Relaxed structures: P4/nmm BiOCl(001) on R-3c LaAlO3(01-12)

2 cells of BiOCl(001) on 1 of LaAlO3(01-12), with [1-10] along [01-1-1]; the film is strained by −2.8% and −3.0% in the plane and +4.3% along its normal. The learned potential PET-MAD placed the film on the substrate, for up to three pairs of terminations. DFT then relaxed up to 6 Å on each side of the interface, with the rest of the substrate held and the rest of the film rigid, and the same atoms of each slab alone.

The interface (10 Al, 12 Bi, 12 Cl, 10 La and 42 O atoms), relaxed in r2SCAN+rVV10:
86
Lattice="5.3394 0 0 0 5.3496 0 0 0 56" pbc="T T F"
O 5.307 0.325 6.89
La 5.307 2.429 7.162
O 1.272 3.896 8.683
O 3.967 3.921 8.673
Al 5.299 5.266 8.682
O 1.316 1.389 8.924
O 3.975 1.41 8.926
Al 2.634 2.71 9.007
La 2.624 0.03 10.622
La 5.296 2.684 10.747
O 5.309 5.194 10.654
O 2.642 2.849 10.775
O 3.899 1.262 12.495
O 1.229 1.413 12.495
Al 5.309 0 12.602
Al 2.639 2.675 12.602
O 4.049 3.937 12.708
O 1.38 4.087 12.708
La 2.644 0 14.491
O 5.314 0.15 14.491
O 2.644 2.524 14.491
La 5.314 2.675 14.491
O 1.239 3.937 16.274
O 3.909 4.087 16.274
Al 5.319 0 16.381
Al 2.649 2.675 16.381
O 1.39 1.262 16.487
O 4.06 1.413 16.487
La 2.654 0 18.27
La 5.324 2.675 18.27
O 2.654 2.825 18.27
O 5.324 5.199 18.27
O 3.919 1.262 20.054
O 1.249 1.413 20.054
Al 2.66 2.672 20.141
Al 5.328 0.007 20.178
O 4.063 3.949 20.278
O 1.395 4.092 20.294
O 2.666 2.493 21.993
La 0.002 2.676 22.018
O 5.323 0.171 22.12
La 2.674 5.332 22.147
Al 2.665 2.654 23.762
O 1.33 3.954 23.825
O 3.981 3.971 23.842
Al 0.002 0.055 24.099
O 1.329 1.438 24.104
O 4.016 1.451 24.108
La 5.33 2.846 25.59
O 0.015 5.002 25.9
Cl 3.175 4.194 28.337
Cl 0.55 1.638 28.419
Bi 3.201 1.602 29.803
Bi 0.534 4.27 29.759
O 1.865 0.257 31.076
O 4.536 0.257 31.081
O 1.865 2.933 31.073
O 4.536 2.933 31.073
Bi 0.53 1.592 32.368
Bi 3.202 4.273 32.366
Cl 3.2 1.595 33.762
Cl 0.531 4.27 33.762
Cl 0.53 1.596 36.054
Cl 3.2 4.27 36.054
Bi 3.197 1.595 37.444
Bi 0.527 4.27 37.444
O 1.862 0.256 38.742
O 4.532 0.257 38.744
O 1.862 2.932 38.744
O 4.532 2.931 38.742
Bi 0.531 1.596 40.042
Bi 3.201 4.271 40.042
Cl 3.2 1.595 41.432
Cl 0.531 4.27 41.432
Cl 0.53 1.596 43.724
Cl 3.2 4.27 43.724
Bi 3.198 1.601 45.119
Bi 0.528 4.276 45.119
O 1.866 0.262 46.412
O 4.535 0.263 46.411
O 1.866 2.938 46.411
O 4.535 2.936 46.412
Bi 0.534 1.599 47.706
Bi 3.203 4.274 47.706
Cl 3.207 1.601 49.133
Cl 0.537 4.275 49.133

The strained slab of P4/nmm BiOCl(001) alone (12 Bi, 12 Cl and 12 O atoms), relaxed in r2SCAN+rVV10:
36
Lattice="5.3394 0 0 0 5.3496 0 0 0 34.56" pbc="T T F"
Cl 0.542 1.595 6.89
Cl 3.212 4.27 6.889
Bi 3.211 1.595 8.317
Bi 0.541 4.269 8.317
O 1.875 0.258 9.612
O 4.544 0.257 9.613
O 1.874 2.932 9.612
O 4.545 2.933 9.611
Bi 0.539 1.597 10.903
Bi 3.209 4.272 10.904
Cl 3.213 1.593 12.3
Cl 0.543 4.268 12.3
Cl 0.543 1.594 14.592
Cl 3.212 4.269 14.592
Bi 3.209 1.594 15.982
Bi 0.539 4.268 15.982
O 1.874 0.254 17.28
O 4.544 0.255 17.282
O 1.875 2.93 17.282
O 4.544 2.929 17.28
Bi 0.544 1.594 18.581
Bi 3.213 4.269 18.581
Cl 3.213 1.593 19.97
Cl 0.543 4.268 19.97
Cl 0.543 1.594 22.263
Cl 3.212 4.269 22.263
Bi 3.21 1.6 23.657
Bi 0.541 4.274 23.657
O 1.878 0.26 24.95
O 4.548 0.261 24.95
O 1.878 2.936 24.95
O 4.548 2.934 24.95
Bi 0.546 1.598 26.244
Bi 3.216 4.272 26.244
Cl 3.219 1.599 27.671
Cl 0.55 4.274 27.671
